Relaxed structures: P63/mmc WB2(0001) on Fm-3m TiN(100)

8 cells of WB2(0001) on 7 of TiN(100), with [11-20] along [011]; the film is strained by +0.6% and −0.4% in the plane and +0.1% along its normal. The learned potential PET-MAD placed the film on the substrate, for up to three pairs of terminations. DFT then relaxed up to 6 Å on each side of the interface, with the rest of the substrate held and the rest of the film rigid, and the same atoms of each slab alone.

The interface (64 B, 42 N, 42 Ti and 32 W atoms), relaxed in r2SCAN+rVV10:
180
Lattice="2.9929 0 0 0 20.9503 0 0 0 38.4" pbc="T T F"
N 0.001 0 6.608
N 0.001 2.993 6.608
N 0.001 5.985 6.608
N 0.001 8.978 6.608
N 0.001 11.971 6.608
N 0.001 14.964 6.608
N 0.001 17.957 6.608
Ti 1.496 1.494 6.791
Ti 1.496 4.487 6.791
Ti 1.496 7.48 6.791
Ti 1.496 10.473 6.791
Ti 1.496 13.466 6.791
Ti 1.496 16.459 6.791
Ti 1.496 19.451 6.791
Ti 2.991 -0.002 8.792
N 1.496 1.495 8.772
Ti 2.991 2.991 8.792
N 1.496 4.488 8.772
Ti 2.991 5.984 8.792
N 1.496 7.481 8.772
Ti 2.991 8.977 8.792
N 1.496 10.473 8.772
Ti 2.991 11.97 8.792
N 1.496 13.466 8.772
Ti 2.991 14.962 8.792
N 1.496 16.459 8.772
Ti 2.991 17.955 8.792
N 1.496 19.452 8.772
N 2.992 -0.001 10.902
Ti 1.494 1.496 10.872
N 2.992 2.992 10.902
Ti 1.494 4.489 10.872
N 2.992 5.984 10.902
Ti 1.494 7.482 10.872
N 2.992 8.977 10.902
Ti 1.494 10.475 10.872
N 2.992 11.97 10.902
Ti 1.494 13.468 10.872
N 2.992 14.963 10.902
Ti 1.494 16.461 10.872
N 2.992 17.956 10.902
Ti 1.494 19.454 10.872
Ti 0.017 0.002 13.006
N 1.495 1.5 12.99
Ti 2.981 2.996 12.987
N 1.492 4.494 12.981
Ti 2.991 5.991 12.981
N 1.494 7.481 12.979
Ti 0.002 8.972 12.982
N 1.491 10.468 12.977
Ti 2.975 11.968 12.988
N 1.494 13.463 12.986
Ti 0.019 14.966 13.01
N 1.495 16.46 13.013
Ti 2.972 17.957 13.022
N 1.497 19.454 13.017
N 2.991 0.024 15.122
Ti 1.48 1.542 15.091
N 2.99 3.024 15.107
Ti 1.51 4.518 15.082
N 2.985 5.996 15.104
Ti 1.466 7.477 15.081
N 2.984 8.959 15.098
Ti 1.508 10.443 15.076
N 2.987 11.936 15.097
Ti 1.475 13.424 15.088
N 2.988 14.941 15.115
Ti 1.504 16.455 15.148
N 0.006 17.958 15.159
Ti 1.503 19.462 15.153
Ti 0.11 0.115 17.203
N 1.436 1.631 17.204
Ti 2.938 3.089 17.209
N 1.53 4.563 17.19
Ti 0.003 6.021 17.214
N 1.448 7.476 17.186
Ti 0.008 8.941 17.197
N 1.529 10.389 17.189
Ti 2.921 11.872 17.177
N 1.429 13.325 17.211
Ti 0.116 14.852 17.181
N 1.537 16.341 17.302
Ti 2.776 17.958 17.285
N 1.547 19.573 17.284
W 0.89 1.94 19.442
W 1.996 4.688 19.395
W 0.984 7.474 19.384
W 1.996 10.239 19.394
W 0.898 12.961 19.439
W 2.121 15.554 19.555
W 2.149 20.298 19.552
W 0.759 17.943 19.707
B 2.271 6.543 20.949
B 0.697 9.238 20.948
B 2.287 1.248 21.016
B 0.664 3.871 20.965
B 2.246 11.919 20.968
B 0.704 14.543 21.04
B 0.685 19.649 21.129
B 2.255 17.082 21.168
B 0.762 2.153 21.638
B 2.179 4.788 21.602
B 0.77 7.457 21.591
B 2.188 10.127 21.597
B 0.752 12.764 21.63
B 2.206 15.348 21.715
B 2.209 20.523 21.721
B 0.726 17.938 21.802
W 0.707 3.94 23.223
W 2.242 6.571 23.21
W 0.712 9.209 23.211
W 2.234 11.836 23.228
W 2.241 1.331 23.259
W 0.718 14.447 23.277
W 2.231 17.056 23.34
W 0.716 19.687 23.321
B 0.727 0.473 24.852
B 0.727 2.218 24.851
B 2.223 3.091 24.852
B 2.223 4.836 24.851
B 0.727 5.71 24.852
B 0.727 7.455 24.851
B 2.223 8.329 24.852
B 2.223 10.074 24.851
B 0.727 10.948 24.852
B 0.727 12.693 24.851
B 2.223 13.567 24.852
B 2.223 15.312 24.851
B 0.727 16.185 24.852
B 0.727 17.93 24.851
B 2.223 18.804 24.852
B 2.223 20.549 24.851
W 2.223 1.346 26.446
W 0.727 3.965 26.446
W 2.223 6.583 26.446
W 0.727 9.202 26.446
W 2.223 11.821 26.446
W 0.727 14.44 26.446
W 2.223 17.059 26.446
W 0.727 19.677 26.446
B 0.727 2.223 28.006
B 2.223 4.841 28.006
B 0.727 7.46 28.006
B 2.223 10.079 28.006
B 0.727 12.698 28.006
B 2.223 15.317 28.006
B 0.727 17.936 28.006
B 2.223 20.554 28.006
B 2.224 1.346 28.656
B 0.728 3.965 28.656
B 2.224 6.583 28.656
B 0.728 9.202 28.656
B 2.224 11.821 28.656
B 0.728 14.44 28.656
B 2.224 17.059 28.656
B 0.728 19.677 28.656
W 0.729 2.227 30.245
W 2.225 4.846 30.245
W 0.729 7.465 30.245
W 2.225 10.083 30.245
W 0.729 12.702 30.245
W 2.225 15.321 30.245
W 0.729 17.94 30.245
W 2.225 20.559 30.245
B 0.729 0.479 31.811
B 2.224 1.354 31.823
B 2.225 3.098 31.811
B 0.728 3.973 31.823
B 0.729 5.717 31.811
B 2.224 6.592 31.823
B 2.225 8.336 31.811
B 0.728 9.21 31.823
B 0.729 10.955 31.811
B 2.224 11.829 31.823
B 2.225 13.573 31.811
B 0.728 14.448 31.823
B 0.729 16.192 31.811
B 2.224 17.067 31.823
B 2.225 18.811 31.811
B 0.728 19.686 31.823

The strained slab of P63/mmc WB2(0001) alone (64 B and 32 W atoms), relaxed in r2SCAN+rVV10:
96
Lattice="2.9929 0 0 0 20.9503 0 0 0 25.6" pbc="T T F"
W 0.717 2.225 6.639
W 2.214 4.844 6.639
W 0.717 7.463 6.639
W 2.214 10.082 6.639
W 0.717 12.701 6.639
W 2.214 15.319 6.639
W 0.717 17.938 6.639
W 2.214 20.557 6.639
B 2.214 1.342 8.125
B 0.717 3.961 8.125
B 2.214 6.579 8.125
B 0.717 9.198 8.125
B 2.214 11.817 8.125
B 0.717 14.436 8.125
B 2.214 17.055 8.125
B 0.717 19.673 8.125
B 0.717 2.219 8.76
B 2.214 4.837 8.76
B 0.717 7.456 8.76
B 2.214 10.075 8.76
B 0.717 12.694 8.76
B 2.214 15.313 8.76
B 0.717 17.931 8.76
B 2.214 20.55 8.76
W 2.214 1.339 10.377
W 0.717 3.958 10.377
W 2.214 6.576 10.377
W 0.717 9.195 10.377
W 2.214 11.814 10.377
W 0.717 14.433 10.377
W 2.214 17.052 10.377
W 0.717 19.67 10.377
B 0.717 0.467 11.966
B 0.717 2.212 11.965
B 2.214 3.086 11.966
B 2.213 4.831 11.965
B 0.717 5.705 11.966
B 0.717 7.45 11.965
B 2.214 8.323 11.966
B 2.213 10.069 11.965
B 0.717 10.942 11.966
B 0.717 12.687 11.965
B 2.214 13.561 11.966
B 2.213 15.306 11.965
B 0.717 16.18 11.966
B 0.717 17.925 11.965
B 2.214 18.799 11.966
B 2.213 20.544 11.965
W 2.214 1.341 13.56
W 0.717 3.959 13.56
W 2.214 6.578 13.56
W 0.717 9.197 13.56
W 2.214 11.816 13.56
W 0.717 14.434 13.56
W 2.214 17.053 13.56
W 0.717 19.672 13.56
B 0.717 2.217 15.12
B 2.214 4.836 15.12
B 0.717 7.455 15.12
B 2.214 10.074 15.12
B 0.717 12.693 15.12
B 2.214 15.311 15.12
B 0.717 17.93 15.12
B 2.214 20.549 15.12
B 2.215 1.341 15.77
B 0.718 3.959 15.77
B 2.215 6.578 15.77
B 0.718 9.197 15.77
B 2.215 11.816 15.77
B 0.718 14.434 15.77
B 2.215 17.053 15.77
B 0.718 19.672 15.77
W 0.719 2.222 17.359
W 2.216 4.84 17.359
W 0.719 7.459 17.359
W 2.216 10.078 17.359
W 0.719 12.697 17.359
W 2.216 15.316 17.359
W 0.719 17.934 17.359
W 2.216 20.553 17.359
B 0.719 0.474 18.924
B 2.215 1.349 18.937
B 2.215 3.093 18.924
B 0.718 3.967 18.937
B 0.719 5.712 18.924
B 2.215 6.586 18.937
B 2.215 8.331 18.924
B 0.718 9.205 18.937
B 0.719 10.949 18.924
B 2.215 11.824 18.937
B 2.215 13.568 18.924
B 0.718 14.443 18.937
B 0.719 16.187 18.924
B 2.215 17.061 18.937
B 2.215 18.806 18.924
B 0.718 19.68 18.937
